Relaxed structures: Fm-3m LaTe(100) on P63/mmc BaAgP(10-10)

2 cells of LaTe(100) on 1 of BaAgP(10-10), with [011] along [1-210]; the film is strained by −1.9% and −3.1% in the plane and +0.8% along its normal. The learned potential PET-MAD placed the film on the substrate, for up to three pairs of terminations. DFT then relaxed up to 6 Å on each side of the interface, with the rest of the substrate held and the rest of the film rigid, and the same atoms of each slab alone.

The interface (12 Ag, 12 Ba, 8 La, 12 P and 8 Te atoms), relaxed in r2SCAN+rVV10:
52
Lattice="4.4837 0 0 0 8.8647 0 0 0 50.4" pbc="T T F"
Ag 2.243 6.646 7.22
P 0.002 6.645 8.185
Ba 2.246 0.033 9.501
Ba 2.241 4.402 9.502
P 0 2.22 10.726
Ag 4.482 6.648 10.76
P 2.24 6.653 12.029
Ag 2.246 2.215 12.077
Ba 0 0 13.355
Ba 0 4.432 13.355
P 2.242 2.216 14.65
Ag 2.242 6.649 14.65
Ag 0 2.216 15.944
P 0 6.649 15.944
Ba 2.242 0 17.238
Ba 2.242 4.432 17.238
P 0 2.216 18.533
Ag 0 6.649 18.533
Ag 2.242 2.216 19.827
P 2.242 6.649 19.827
Ba 0 0 21.121
Ba 0 4.432 21.121
P 2.242 2.216 22.416
Ag 2.242 6.649 22.416
Ag 0 2.216 23.71
P 0 6.649 23.71
Ba 2.242 0 25.004
Ba 2.242 4.432 25.004
P 0.001 2.218 26.314
Ag 0.001 6.65 26.292
Ag 2.243 2.225 27.536
P 2.243 6.653 27.617
Ba 0.002 4.526 28.927
Ba 0.002 8.791 28.913
P 2.245 2.226 30.036
Ag 0.004 2.218 31.103
Te 0.004 4.534 33.001
Te 0.004 8.822 33.028
La 2.246 2.248 33.291
La 2.246 6.675 33.544
La 0.002 4.474 36.349
La 0.002 0.025 36.366
Te 2.244 2.25 36.525
Te 2.243 6.681 36.635
Te 0.001 0.033 39.609
Te 0.001 4.466 39.609
La 2.242 2.249 39.805
La 2.242 6.681 39.805
La 0.003 0.037 42.707
La 0.003 4.469 42.707
Te 2.245 2.252 43.173
Te 2.245 6.684 43.173

The strained slab of Fm-3m LaTe(100) alone (8 La and 8 Te atoms), relaxed in r2SCAN+rVV10:
16
Lattice="4.4837 0 0 0 8.8647 0 0 0 24" pbc="T T F"
Te 0.003 0.038 6.873
Te 0.003 4.47 6.873
La 2.245 2.254 7.424
La 2.245 6.687 7.424
La 0.002 0.036 10.245
La 0.002 4.468 10.245
Te 2.244 2.252 10.535
Te 2.244 6.685 10.535
Te 0.003 0.038 13.536
Te 0.003 4.47 13.536
La 2.244 2.253 13.732
La 2.244 6.685 13.732
La 0.005 0.041 16.634
La 0.005 4.473 16.634
Te 2.247 2.256 17.1
Te 2.247 6.689 17.1
